Relaxed crystal structures

Zn2Co3O8 (C2/m), relaxed in r2SCAN:
{"group": "C2/m", "cell": {"a": 9.616, "b": 5.577, "c": 4.83, "beta": 102.7}, "sites": [["Zn", "4i", 0.2891, 0, 0.8904], ["Co", "2a", 0, 0, 0], ["Co", "4h", 0, 0.2537, 0.5], ["O", "4i", 0.1017, 0, 0.3798], ["O", "4i", 0.3979, 0, 0.5975], ["O", "8j", 0.1122, 0.2263, 0.8702]]}

Co5O8 (C2/m), relaxed in r2SCAN:
{"group": "C2/m", "cell": {"a": 9.324, "b": 5.541, "c": 4.862, "beta": 100.39}, "sites": [["Co", "4i", 0.2933, 0, 0.8988], ["Co", "2a", 0, 0, 0], ["Co", "4h", 0, 0.2487, 0.5], ["O", "4i", 0.0979, 0, 0.3638], ["O", "4i", 0.3932, 0, 0.6222], ["O", "8j", 0.1217, 0.2299, 0.859]]}
